Relaxed crystal structures

LaBO3 (C2/c), relaxed in r2SCAN:
{"group": "C2/c", "cell": {"a": 11.955, "b": 6.908, "c": 9.97, "beta": 113.2}, "sites": [["La", "4c", 0.25, 0.25, 0], ["La", "8f", 0.0861, 0.2577, 0.4993], ["B", "8f", 0.1151, 0.033, 0.2474], ["B", "4e", 0, 0.6867, 0.25], ["O", "8f", 0.1245, 0.0879, 0.1121], ["O", "8f", 0.2152, 0.0867, 0.3834], ["O", "8f", 0.0459, 0.5766, 0.3853], ["O", "8f", 0.3983, 0.3148, 0.2521], ["O", "4e", 0, 0.1222, 0.25]]}

LaLuB2O6 (P21/c), relaxed in r2SCAN:
{"group": "P2_1/c", "cell": {"a": 11.54, "b": 6.697, "c": 9.696, "beta": 112.91}, "sites": [["La", "2a", 0, 0, 0], ["La", "4e", 0.3358, 0.991, -0.0021], ["Lu", "2d", 0.5, 0, 0.5], ["Lu", "4e", 0.8358, 0.492, -0.0005], ["B", "4e", 0.8694, 0.7848, 0.2491], ["B", "4e", 0.368, 0.2826, 0.2451], ["B", "4e", 0.7498, 0.4296, 0.245], ["O", "4e", 0.8711, 0.8303, 0.104], ["O", "4e", 0.3829, 0.3448, 0.1106], ["O", "4e", 0.9743, 0.8488, 0.3844], ["O", "4e", 0.4667, 0.3275, 0.3886], ["O", "4e", 0.7957, 0.3038, 0.3782], ["O", "4e", 0.2983, 0.8373, 0.4009], ["O", "4e", 0.1442, 0.0609, 0.2546], ["O", "4e", 0.6445, 0.5576, 0.2496], ["O", "4e", 0.7549, 0.8757, 0.2643]]}

LaAl(BO3)2 (R-3), relaxed in r2SCAN:
{"group": "R-3", "cell": {"a": 4.804, "c": 15.83}, "sites": [["La", "3a", 0, 0, 0], ["Al", "3b", 0, 0, 0.5], ["B", "6c", 0, 0, 0.2341], ["O", "18f", 0.2469, -0.0659, 0.238]]}

LaBS3 (Pna21), relaxed in r2SCAN:
{"group": "Pna2_1", "cell": {"a": 7.805, "b": 6.04, "c": 9.033}, "sites": [["La", "4a", 0.3862, 0.0739, 0], ["B", "4a", 0.1479, 0.0939, 0.3282], ["S", "4a", 0.0053, 0.0897, 0.4851], ["S", "4a", 0.1719, 0.3347, 0.2083], ["S", "4a", 0.2966, 0.8659, 0.2963]]}

La3Al2B3O12 (Ia-3d), relaxed in r2SCAN:
{"group": "Ia-3d", "cell": {"a": 11.808}, "sites": [["La", "24c", 0.125, 0, 0.25], ["Al", "16a", 0, 0, 0], ["B", "24d", 0.375, 0, 0.25], ["O", "96h", -0.0462, 0.0414, 0.155]]}

LaLuB2O6 (R-3), relaxed in r2SCAN:
{"group": "R-3", "cell": {"a": 5.05, "c": 17.047}, "sites": [["La", "3a", 0, 0, 0], ["Lu", "3b", 0, 0, 0.5], ["B", "6c", 0, 0, 0.2444], ["O", "18f", 0.2571, -0.029, 0.2457]]}

LaLuB2O6 (P-1), relaxed in r2SCAN:
{"group": "P-1", "cell": {"a": 6.671, "b": 6.686, "c": 9.699, "alpha": 109.76, "beta": 109.57, "gamma": 60.12}, "sites": [["La", "1c", 0, 0.5, 0], ["La", "2i", 0.66, 0.1696, 0.0015], ["Lu", "1f", 0.5, 0, 0.5], ["Lu", "2i", 0.8254, 0.3505, 0.4998], ["B", "2i", 0.0861, 0.1578, 0.2609], ["B", "2i", 0.8498, 0.9221, 0.2679], ["B", "2i", 0.3235, 0.6849, 0.2628], ["O", "2i", 0.0379, 0.2157, 0.1177], ["O", "2i", 0.7821, 0.9675, 0.4047], ["O", "2i", 0.1321, 0.3178, 0.3962], ["O", "2i", 0.6969, 0.8739, 0.1248], ["O", "2i", 0.485, 0.6158, 0.398], ["O", "2i", 0.3814, 0.5307, 0.1202], ["O", "2i", 0.0884, 0.7105, 0.2683], ["O", "2i", 0.2987, 0.9219, 0.2635], ["O", "2i", 0.8755, 0.1348, 0.2675]]}

LaLuB2O6 (P21/m), relaxed in r2SCAN:
{"group": "P2_1/m", "cell": {"a": 7.539, "b": 5.133, "c": 6.274, "beta": 105.91}, "sites": [["La", "2e", 0.1405, 0.25, 0.2883], ["Lu", "2e", 0.6247, 0.25, 0.1875], ["B", "2e", 0.0938, 0.25, 0.7634], ["B", "2e", 0.6218, 0.25, 0.7431], ["O", "2e", 0.9782, 0.25, 0.8961], ["O", "4f", 0.145, 0.4787, 0.6843], ["O", "2e", 0.6347, 0.25, 0.5353], ["O", "4f", 0.6163, 0.4789, 0.8597]]}

LaLuB2O6 (P-1), relaxed in r2SCAN:
{"group": "P-1", "cell": {"a": 7.972, "b": 4.982, "c": 6.378, "alpha": 90.07, "beta": 109.52, "gamma": 89.19}, "sites": [["La", "2i", 0.1666, 0.2132, 0.2614], ["Lu", "2i", 0.6325, 0.2255, 0.2066], ["B", "2i", 0.1139, 0.3181, 0.7432], ["B", "2i", 0.6159, 0.2755, 0.7509], ["O", "2i", 1.013, 0.2041, 0.8553], ["O", "2i", 0.1083, 0.5947, 0.718], ["O", "2i", 0.2245, 0.1672, 0.6608], ["O", "2i", 0.6484, 0.26, 0.556], ["O", "2i", 0.6091, 0.5116, 0.8589], ["O", "2i", 0.6098, 0.0441, 0.8681]]}

LaLuB2O6 (Pmc21), relaxed in r2SCAN:
{"group": "Pmc2_1", "cell": {"a": 5.24, "b": 6.317, "c": 7.056}, "sites": [["La", "2a", 0, 0.1187, 0], ["Lu", "2b", 0.5, 0.4615, 0.3007], ["B", "2a", 0, 0.4001, 0.5841], ["B", "2b", 0.5, 0.0278, 0.3162], ["O", "2a", 0, 0.2122, 0.6708], ["O", "2b", 0.5, 0.1797, 0.8666], ["O", "4c", 0.2258, 0.4924, 0.0459], ["O", "4c", 0.2777, 0.1452, 0.2991]]}
